Relaxed surfaces of Nb4W5 (Im-3m)

Miller indices refer to the conventional cell with roughly a = 9.7 Å. A slab's termination, or an adsorbate's site, needn't be the most stable one. Unless it was free, the lattice is the bulk crystal's, which may come from another functional.

A (110) slab (24 Nb and 30 W atoms), relaxed in r2SCAN:
54
Lattice="8.3619 0 0 -2.7873 7.8837 0 0 0 26.1825" pbc="T T F"
Nb 0 0 7.406
Nb 2.803 0.041 7.384
Nb -0.895 2.656 7.384
Nb 6.47 5.227 7.384
Nb 2.772 7.842 7.384
W 1.904 2.692 7.541
W 3.671 5.192 7.541
W 4.611 2.652 7.558
W 0.964 5.231 7.558
W 3.715 1.323 9.674
Nb 6.51 1.309 9.651
W 0.958 1.355 9.655
W 0.009 3.943 9.674
W 2.787 3.942 9.703
W 5.566 3.94 9.674
W 4.617 6.529 9.655
Nb -0.936 6.574 9.651
W 1.86 6.561 9.674
Nb 2.783 0.005 11.948
Nb -0.923 2.626 11.948
W 1.865 2.638 11.943
W 4.617 2.648 11.933
W 0.958 5.235 11.933
W 3.709 5.246 11.943
Nb 6.497 5.258 11.948
Nb 2.791 7.878 11.948
Nb 0 0 11.952
W 0.922 1.304 14.239
Nb 3.71 1.316 14.235
W 6.533 1.294 14.25
Nb 0.004 3.936 14.235
Nb 2.787 3.942 14.23
Nb 5.571 3.947 14.235
W -0.958 6.59 14.25
Nb 1.865 6.568 14.235
W 4.653 6.58 14.239
W 0 0 16.48
W 5.583 0.001 16.509
W 1.829 2.587 16.527
Nb 4.639 2.633 16.532
W 7.434 2.619 16.509
W -1.86 5.265 16.509
Nb 0.936 5.251 16.532
W 3.745 5.297 16.527
W -0.009 7.882 16.509
W 0.884 1.25 18.641
W 6.538 1.29 18.624
W -0.964 6.594 18.624
W 4.691 6.634 18.641
Nb 3.683 1.286 18.798
Nb -0.016 3.901 18.798
Nb 2.787 3.942 18.776
Nb 5.59 3.983 18.798
Nb 1.892 6.598 18.798

A (310) slab (48 Nb and 60 W atoms), relaxed in r2SCAN:
108
Lattice="9.6555 0 0 -4.8278 15.2667 0 0 0 26.0185" pbc="T T F"
Nb 4.828 1.289 7.505
Nb 3.205 6.022 7.529
Nb 6.451 6.022 7.529
Nb 4.828 11.096 7.532
W -1.549 11.017 7.641
W 1.549 11.017 7.641
W 1.632 0.942 7.664
W 8.024 0.942 7.664
W 0 6.304 7.665
Nb 1.643 4.135 8.348
Nb 8.013 4.135 8.348
Nb -1.577 14.32 8.327
Nb 1.577 14.32 8.327
W 4.828 4.085 8.524
W 0 9.163 8.458
W 3.14 9.205 8.468
W 6.515 9.205 8.468
W 4.828 14.378 8.452
Nb 0 2.063 9.41
W -1.605 7.131 9.448
W 1.605 7.131 9.448
Nb 4.828 7.118 9.376
Nb -3.215 12.217 9.393
W 0 12.16 9.399
Nb 3.215 12.217 9.393
W 3.234 2.044 9.469
W 6.421 2.044 9.469
W 4.828 0.058 10.433
Nb 0 5.087 10.45
W 3.235 5.061 10.472
W 6.421 5.061 10.472
W -1.603 10.158 10.481
W 1.603 10.158 10.481
Nb 4.828 10.198 10.463
Nb -3.21 15.265 10.496
Nb 3.21 15.265 10.496
W 1.66 3.057 11.496
W 4.828 3.05 11.494
W 7.995 3.057 11.496
Nb 3.226 8.141 11.486
Nb 6.43 8.141 11.486
W 0 8.163 11.467
Nb -1.609 13.233 11.467
Nb 1.609 13.233 11.467
W 4.828 13.21 11.554
Nb 0 1.017 12.525
W 3.233 1.044 12.489
W 6.423 1.044 12.489
Nb -1.618 6.104 12.481
Nb 1.618 6.104 12.481
W 4.828 6.06 12.481
W -3.234 11.209 12.519
Nb 0 11.205 12.495
W 3.234 11.209 12.519
Nb 0 4.062 13.523
W 3.234 4.057 13.499
W 6.422 4.057 13.499
Nb -1.618 9.163 13.537
Nb 1.618 9.163 13.537
W 4.828 9.207 13.538
W -3.233 14.223 13.529
Nb 0 14.25 13.493
W 3.233 14.223 13.529
W 4.828 2.057 14.465
Nb 3.226 7.125 14.532
Nb 6.43 7.125 14.532
W -1.66 12.21 14.522
W 1.66 12.21 14.522
W 4.828 12.216 14.525
Nb 1.609 2.034 14.552
Nb 8.046 2.034 14.552
W 0 7.103 14.551
Nb 3.21 0.002 15.522
Nb 6.445 0.002 15.522
W -1.603 5.108 15.538
W 1.603 5.108 15.538
W 3.235 10.205 15.546
W 6.421 10.205 15.546
Nb 4.828 5.069 15.556
Nb 0 10.179 15.568
W 4.828 15.208 15.586
W -3.234 13.223 16.55
W 3.234 13.223 16.55
Nb 3.215 3.049 16.626
Nb 6.441 3.049 16.626
W 0 3.107 16.619
W -1.605 8.136 16.571
W 1.605 8.136 16.571
Nb 4.828 8.149 16.643
Nb 0 13.204 16.608
W 4.828 11.181 17.495
W 4.828 0.888 17.567
W 0 6.104 17.561
W 3.14 6.061 17.551
W 6.515 6.061 17.551
Nb 1.577 0.946 17.691
Nb 8.079 0.946 17.691
Nb -1.643 11.132 17.67
Nb 1.643 11.132 17.67
W 1.549 4.249 18.378
W 8.106 4.249 18.378
W 0 8.963 18.353
W -1.632 14.325 18.355
W 1.632 14.325 18.355
Nb 4.828 4.171 18.487
Nb 3.205 9.245 18.489
Nb 6.451 9.245 18.489
Nb 4.828 13.978 18.513

A (211) slab (36 Nb and 45 W atoms), relaxed in r2SCAN with the first 27 atoms held:
81
Lattice="8.3619 0 0 0 13.6549 0 0 0 25.3237" pbc="T T F"
W 0.96 4.59 11.332
W 3.707 4.576 11.34
W 0.96 9.065 11.332
W 3.707 9.079 11.34
Nb 0.92 0 11.361
W 3.747 0 11.398
W 6.494 0 11.382
Nb 6.494 4.558 11.35
Nb 6.494 9.097 11.35
W 1.868 6.827 12.64
W 4.614 6.827 12.624
W 7.402 2.238 12.69
Nb 1.868 2.27 12.671
W 4.655 2.252 12.682
Nb 7.442 6.827 12.661
Nb 1.868 11.385 12.671
W 4.655 11.403 12.682
W 7.402 11.417 12.69
W 2.817 0 13.982
W 5.575 0 13.982
W 8.333 0 13.982
Nb 5.575 4.54 13.982
Nb 0 4.558 13.992
Nb 2.787 4.558 13.972
Nb 0 9.097 13.992
Nb 2.787 9.097 13.972
Nb 5.575 9.115 13.982
Nb 3.554 2.344 7.455
Nb 6.337 6.827 7.484
Nb 3.554 11.311 7.455
W 6.443 2.222 7.61
W 0.825 2.276 7.612
W 3.606 6.827 7.644
W 0.825 11.379 7.612
W 6.443 11.433 7.61
W 0.912 6.827 7.662
Nb 4.644 0 8.63
Nb 7.425 4.553 8.641
Nb 7.425 9.102 8.641
W 1.819 0 8.694
W 7.446 0 8.705
W 1.873 4.568 8.729
W 4.593 4.594 8.732
W 1.873 9.087 8.729
W 4.593 9.061 8.732
Nb 0.005 2.286 10.036
Nb 2.793 2.274 10.029
Nb 5.564 2.269 10.024
W 0.017 6.827 10.018
W 2.802 6.827 10.047
W 5.569 6.827 10.026
Nb 0.005 11.369 10.036
Nb 2.793 11.381 10.029
Nb 5.564 11.386 10.024
W 3.755 2.245 15.3
Nb 0.923 2.263 15.326
W 6.494 2.261 15.288
W 0.907 6.827 15.309
Nb 3.7 6.827 15.31
W 6.513 6.827 15.321
Nb 0.923 11.392 15.326
W 3.755 11.41 15.3
W 6.494 11.394 15.288
W 4.666 0 16.562
W 7.368 0 16.552
W 1.82 4.576 16.625
W 7.453 4.565 16.631
W 1.82 9.079 16.625
W 7.453 9.09 16.631
Nb 1.869 0 16.655
Nb 4.655 4.551 16.699
Nb 4.655 9.104 16.699
W 0.088 6.827 17.729
W 2.787 6.827 17.708
W 5.737 6.827 17.71
Nb 5.745 2.206 17.834
Nb 0.045 2.267 17.83
Nb 2.94 2.308 17.806
Nb 2.94 11.347 17.806
Nb 0.045 11.388 17.83
Nb 5.745 11.449 17.834

A (321) slab (48 Nb and 60 W atoms), relaxed in r2SCAN:
108
Lattice="8.3619 0 0 -2.7873 20.8583 0 0 0 27.6694" pbc="T T F"
Nb -1.89 19.732 7.594
W 0.959 19.716 7.729
W 3.651 19.712 7.726
Nb -0.943 17.283 8.294
W 1.869 17.35 8.448
W 4.586 17.342 8.474
Nb 1.836 0.957 9.074
W 7.351 0.844 9.214
W 4.64 0.856 9.194
Nb -0.014 14.81 9.187
Nb 2.798 14.84 9.15
Nb 5.545 14.778 9.178
Nb 0.901 12.346 10.033
W 0.01 19.314 10.034
W 5.579 19.314 10.04
W 2.787 19.309 10.065
W 3.747 12.405 10.2
W 6.464 12.369 10.188
Nb 2.728 3.011 10.7
Nb 5.562 3.023 10.679
Nb -0.064 3.054 10.724
Nb 1.89 9.963 10.857
Nb -1.842 16.814 10.866
W 0.96 16.847 10.868
W 3.72 16.83 10.89
W -0.963 10.014 11.011
W 4.688 10.031 10.99
Nb 0.937 0.527 11.64
W 3.741 0.498 11.632
Nb -0.041 7.456 11.619
Nb 2.748 7.499 11.62
Nb 5.568 7.504 11.593
W 6.499 0.507 11.66
Nb 1.858 14.35 11.747
W -0.949 14.315 11.76
W 4.655 14.35 11.768
Nb 3.71 5.017 12.404
W 0.906 4.988 12.489
W 6.557 4.994 12.475
W 0.006 11.892 12.63
W 2.81 11.897 12.643
Nb -0.931 18.854 12.576
W 1.857 18.854 12.577
W 4.617 18.86 12.557
W 5.588 11.903 12.655
Nb 4.637 2.549 13.283
W 7.429 2.545 13.3
W 1.821 2.56 13.302
Nb 0.94 9.429 13.471
W 6.511 9.434 13.47
W 3.75 9.458 13.451
Nb 0.006 16.34 13.451
Nb 2.787 16.344 13.45
Nb 5.58 16.344 13.451
Nb -0.005 0.045 14.219
Nb 2.788 0.045 14.219
Nb 5.569 0.048 14.219
W 1.824 6.93 14.219
Nb 4.634 6.96 14.199
W 7.426 6.955 14.199
Nb 0.938 13.84 14.386
W 3.753 13.829 14.368
W 6.508 13.843 14.369
W -0.013 4.485 15.014
W 2.765 4.492 15.026
W 5.569 4.496 15.039
W -1.83 18.387 15.112
W 0.931 18.393 15.092
Nb 3.718 18.393 15.094
W -0.983 11.395 15.195
W 4.668 11.4 15.18
Nb 1.864 11.372 15.265
W 0.92 2.038 15.901
Nb 3.717 2.038 15.922
W 6.523 2.074 15.909
Nb 2.827 8.889 16.049
W -0.925 15.882 16.009
W 1.833 15.891 16.038
Nb 4.637 15.862 16.03
Nb 0.007 8.885 16.077
Nb 5.616 8.933 16.051
W 0.886 6.358 16.68
W 6.538 6.374 16.658
Nb 3.685 6.425 16.813
W -0.932 20.416 16.78
W 1.827 20.4 16.801
Nb 4.629 20.433 16.804
Nb 5.639 13.335 16.946
Nb 0.013 13.366 16.99
Nb 2.847 13.377 16.969
W 1.827 3.983 17.469
W 7.472 4.019 17.482
Nb 4.673 4.043 17.636
W 0 17.938 17.604
W 2.777 17.933 17.635
W 5.57 17.933 17.63
Nb 2.777 1.549 18.519
Nb 0.03 1.611 18.492
Nb 5.589 1.579 18.482
W -1.776 15.545 18.455
W 0.934 15.533 18.475
Nb 3.739 15.431 18.595
W -1.799 19.905 19.196
W 0.919 19.897 19.221
Nb 3.73 19.964 19.375
W -0.864 17.535 19.944
W 1.828 17.53 19.941
Nb 4.677 17.515 20.075

A (211) slab (36 Nb and 45 W atoms), relaxed in r2SCAN:
81
Lattice="8.3619 0 0 0 13.6549 0 0 0 27.906" pbc="T T F"
Nb 0.89 0 7.611
W 3.744 0 7.748
W 6.434 0 7.744
Nb 1.841 2.295 8.714
Nb 1.841 11.36 8.714
W 4.646 2.214 8.852
W 7.359 2.208 8.878
W 4.646 11.441 8.852
W 7.359 11.447 8.878
Nb 5.576 4.589 9.929
Nb 5.576 9.066 9.929
Nb 2.738 4.588 9.954
Nb 8.311 4.632 9.967
Nb 8.311 9.023 9.967
Nb 2.738 9.067 9.954
W 0.006 0 10.098
W 2.802 0 10.092
W 5.577 0 10.123
Nb 0.944 2.321 11.323
W 3.747 2.291 11.319
W 6.506 2.303 11.346
Nb 3.72 6.827 11.268
Nb 0.944 11.334 11.323
W 3.747 11.364 11.319
W 6.506 11.352 11.346
W 0.919 6.827 11.359
W 6.566 6.827 11.352
W 1.829 4.616 12.622
Nb 4.647 4.598 12.599
W 7.441 4.599 12.619
W 1.829 9.039 12.622
Nb 4.647 9.057 12.599
W 7.441 9.056 12.619
Nb 1.857 0 12.675
W 4.645 0 12.677
W 7.404 0 12.653
W 2.765 6.827 13.943
Nb 0 2.321 13.953
Nb 2.789 2.32 13.955
Nb 5.572 2.32 13.951
W 0 6.827 13.953
W 5.597 6.827 13.963
Nb 0 11.334 13.953
Nb 2.789 11.335 13.955
Nb 5.572 11.335 13.951
W 3.717 0 15.229
Nb 6.505 0 15.231
W 0.958 0 15.253
W 0.921 4.599 15.287
Nb 3.715 4.598 15.307
W 6.533 4.616 15.284
W 6.533 9.039 15.284
W 0.921 9.056 15.287
Nb 3.715 9.057 15.307
W 7.443 6.827 16.547
W 1.856 2.303 16.56
W 4.615 2.291 16.587
Nb 7.417 2.321 16.583
W 1.795 6.827 16.554
Nb 4.642 6.827 16.638
Nb 7.417 11.334 16.583
W 1.856 11.352 16.56
W 4.615 11.364 16.587
W 2.785 0 17.783
W 5.56 0 17.814
W 8.356 0 17.808
Nb 0.05 4.632 17.939
Nb 0.05 9.023 17.939
Nb 2.786 4.589 17.977
Nb 5.624 4.588 17.952
Nb 2.786 9.066 17.977
Nb 5.624 9.067 17.952
W 1.003 2.208 19.028
W 1.003 11.447 19.028
W 3.716 2.214 19.054
W 3.716 11.441 19.054
Nb 6.521 2.295 19.192
Nb 6.521 11.36 19.192
W 1.928 0 20.162
W 4.618 0 20.157
Nb 7.472 0 20.295

A (411) slab (60 Nb and 75 W atoms), relaxed in r2SCAN:
135
Lattice="13.6549 0 0 -6.8275 14.4833 0 0 0 25.4325" pbc="T T F"
Nb 2.354 1.262 7.534
Nb 11.301 1.262 7.534
Nb 6.827 10.724 7.547
W 6.827 0.928 7.634
W 0 5.881 7.673
W 4.523 5.982 7.653
W 9.132 5.982 7.653
W -2.09 11.032 7.658
W 2.09 11.032 7.658
Nb 4.532 3.273 8.113
Nb 9.123 3.273 8.113
Nb -2.137 7.995 8.097
Nb 2.137 7.995 8.097
Nb -4.53 12.823 8.165
Nb 4.53 12.823 8.165
W 0 12.864 8.238
W 0 3.343 8.335
W 6.827 8.086 8.326
W 4.586 0.525 8.913
W 9.069 0.525 8.913
Nb 0 0.578 8.861
W -2.283 5.374 8.931
W 2.283 5.374 8.931
W 6.827 5.435 8.892
Nb -4.521 10.22 8.858
W 0 10.24 8.939
Nb 4.521 10.22 8.858
Nb 6.827 2.657 9.609
W 2.248 2.73 9.668
W 11.407 2.73 9.668
W 0 7.453 9.683
Nb 4.53 7.514 9.656
Nb 9.124 7.514 9.656
W 6.827 12.274 9.714
W -2.255 12.36 9.72
W 2.255 12.36 9.72
Nb 4.553 4.82 10.44
Nb 9.102 4.82 10.44
Nb -2.282 9.64 10.393
Nb 2.282 9.64 10.393
Nb -4.571 14.472 10.393
Nb 4.571 14.472 10.393
W 0 4.805 10.473
W 6.827 9.67 10.452
W 0 14.468 10.464
W 0 2.146 11.196
Nb 4.566 2.152 11.185
Nb 9.089 2.152 11.185
W -2.239 6.927 11.183
W 2.239 6.927 11.183
Nb 6.827 6.981 11.214
W -4.588 11.781 11.212
W 0 11.82 11.201
W 4.588 11.781 11.212
Nb 0 9.116 11.948
W 2.261 4.298 11.962
W 6.827 4.275 12.018
W 11.394 4.298 11.962
W 4.584 9.155 11.985
W 9.071 9.155 11.985
W 6.827 13.925 11.958
Nb -2.288 13.957 11.984
Nb 2.288 13.957 11.984
Nb 2.277 1.614 12.698
W 6.827 1.619 12.729
Nb 11.378 1.614 12.698
W 0 6.427 12.704
Nb 4.55 6.432 12.734
Nb 9.105 6.432 12.734
Nb -2.299 11.265 12.716
Nb 2.299 11.265 12.716
W 6.827 11.265 12.716
W 0 3.772 13.414
Nb -2.288 8.572 13.448
Nb 2.288 8.572 13.448
W -4.584 13.374 13.448
W 4.584 13.374 13.448
W 4.567 3.748 13.47
W 9.088 3.748 13.47
W 6.827 8.605 13.474
Nb 0 13.414 13.484
Nb 0 1.065 14.219
W 4.589 1.119 14.25
W 9.066 1.119 14.25
Nb -2.261 5.894 14.248
Nb 2.261 5.894 14.248
W 6.827 5.9 14.237
W -4.588 10.748 14.221
W 0 10.71 14.231
W 4.588 10.748 14.221
Nb 2.274 3.226 14.992
W 6.827 3.241 14.96
Nb 11.381 3.226 14.992
W 0 8.062 14.969
Nb 4.571 8.057 15.04
Nb 9.084 8.057 15.04
Nb -2.282 12.889 15.04
Nb 2.282 12.889 15.04
W 6.827 12.86 14.981
W 6.827 0.593 15.749
W -2.255 10.17 15.712
W 2.255 10.17 15.712
W 6.827 10.255 15.719
Nb 2.297 0.532 15.777
Nb 11.358 0.532 15.777
W 4.579 5.317 15.764
W 9.076 5.317 15.764
Nb 0 5.389 15.824
W 0 2.612 16.54
W 4.545 2.672 16.502
W 9.11 2.672 16.502
W -2.241 7.521 16.52
W 2.241 7.521 16.52
W 0 12.289 16.493
Nb 6.827 7.468 16.571
Nb -4.521 12.31 16.575
Nb 4.521 12.31 16.575
W 6.827 4.704 17.097
W 6.827 14.443 17.107
W 0 9.665 17.195
Nb 4.69 0.051 17.336
Nb 8.965 0.051 17.336
Nb 2.295 4.773 17.32
Nb 11.36 4.773 17.32
Nb -4.53 9.706 17.268
Nb 4.53 9.706 17.268
W 2.304 2.065 17.78
W 11.351 2.065 17.78
W 6.827 2.166 17.76
W 0 7.118 17.799
W -2.09 11.498 17.774
W 2.09 11.498 17.774
Nb 4.474 6.784 17.898
Nb 9.181 6.784 17.898
Nb 6.827 11.806 17.885

A (210) slab (60 Nb and 75 W atoms), relaxed in r2SCAN:
135
Lattice="9.6555 0 0 0 21.5904 0 0 0 24.9037" pbc="T T F"
Nb 0 17.156 7.516
W 0 2.642 7.649
Nb 3.225 2.808 7.571
Nb 6.431 2.808 7.571
Nb 3.083 10.1 7.575
Nb 6.573 10.1 7.575
W 0 9.912 7.702
W 3.279 17.056 7.657
W 6.377 17.056 7.657
Nb 4.828 0.744 8.086
Nb 4.828 7.976 8.077
W 1.586 0.753 8.216
W 8.07 0.753 8.216
W 1.579 7.976 8.246
W 8.077 7.976 8.246
W 1.671 15.132 8.189
W 4.828 15.105 8.203
W 7.984 15.132 8.189
Nb 0 12.954 8.676
Nb 3.218 20.184 8.74
Nb 6.437 20.184 8.74
Nb 3.209 5.809 8.762
Nb 6.447 5.809 8.762
W 0 5.923 8.921
W 3.214 13.036 8.87
W 6.441 13.036 8.87
W 0 20.276 8.873
Nb 4.828 10.809 9.531
W 4.828 17.948 9.546
Nb 1.601 17.988 9.53
Nb 8.055 17.988 9.53
Nb 1.617 3.609 9.552
W 4.828 3.559 9.617
Nb 8.039 3.609 9.552
W 1.59 10.791 9.593
W 8.065 10.791 9.593
W 3.246 1.439 10.33
W 6.409 1.439 10.33
W 3.179 8.632 10.299
W 6.476 8.632 10.299
Nb 0 15.827 10.293
W 3.226 15.812 10.329
W 6.429 15.812 10.329
Nb 0 1.437 10.358
W 0 8.638 10.357
W 1.608 6.5 10.996
Nb 4.828 6.472 10.98
W 8.048 6.5 10.996
Nb 1.597 13.671 10.992
W 4.828 13.7 10.969
Nb 8.058 13.671 10.992
Nb 1.624 20.87 11.011
W 4.828 20.923 11.001
Nb 8.031 20.87 11.011
Nb 0 4.35 11.713
W 3.239 4.314 11.725
W 6.417 4.314 11.725
W 0 11.491 11.721
Nb 3.221 11.525 11.713
Nb 6.435 11.525 11.713
Nb 3.216 18.733 11.716
Nb 6.44 18.733 11.716
W 0 18.69 11.768
W 1.599 9.349 12.439
Nb 4.828 9.343 12.44
W 8.056 9.349 12.439
W 1.674 2.159 12.452
W 4.828 2.159 12.452
W 7.982 2.159 12.452
W 1.599 16.56 12.465
Nb 4.828 16.565 12.463
W 8.056 16.56 12.465
W 0 7.218 13.136
W 3.239 0.004 13.178
W 6.417 0.004 13.178
Nb 3.216 7.175 13.188
Nb 6.44 7.175 13.188
W 0 14.417 13.183
Nb 3.221 14.383 13.19
Nb 6.435 14.383 13.19
Nb 0 21.559 13.191
Nb 1.624 5.038 13.893
W 4.828 4.986 13.903
Nb 8.031 5.038 13.893
Nb 1.597 12.238 13.912
W 4.828 12.209 13.935
Nb 8.058 12.238 13.912
W 1.608 19.408 13.908
Nb 4.828 19.436 13.924
W 8.048 19.408 13.908
Nb 0 2.881 14.546
W 0 17.27 14.547
W 3.246 2.879 14.574
W 6.409 2.879 14.574
Nb 0 10.081 14.611
W 3.226 10.096 14.574
W 6.429 10.096 14.574
W 3.179 17.276 14.605
W 6.476 17.276 14.605
W 4.828 0.759 15.287
W 1.59 15.117 15.311
W 8.065 15.117 15.311
Nb 1.617 0.709 15.351
Nb 8.039 0.709 15.351
Nb 1.601 7.921 15.374
Nb 8.055 7.921 15.374
W 4.828 7.96 15.358
Nb 4.828 15.1 15.373
W 0 5.632 16.031
W 3.214 12.872 16.033
W 6.441 12.872 16.033
W 0 19.986 15.982
Nb 3.209 20.1 16.142
Nb 6.447 20.1 16.142
Nb 3.218 5.725 16.164
Nb 6.437 5.725 16.164
Nb 0 12.954 16.228
W 1.586 3.565 16.687
W 8.07 3.565 16.687
W 1.671 10.777 16.715
W 4.828 10.803 16.701
W 7.984 10.777 16.715
W 1.579 17.932 16.658
W 8.077 17.932 16.658
Nb 4.828 3.574 16.818
Nb 4.828 17.933 16.826
W 3.279 8.852 17.247
W 6.377 8.852 17.247
W 0 15.997 17.202
Nb 3.225 1.51 17.332
Nb 6.431 1.51 17.332
W 0 1.676 17.255
Nb 3.083 15.809 17.329
Nb 6.573 15.809 17.329
Nb 0 8.752 17.388
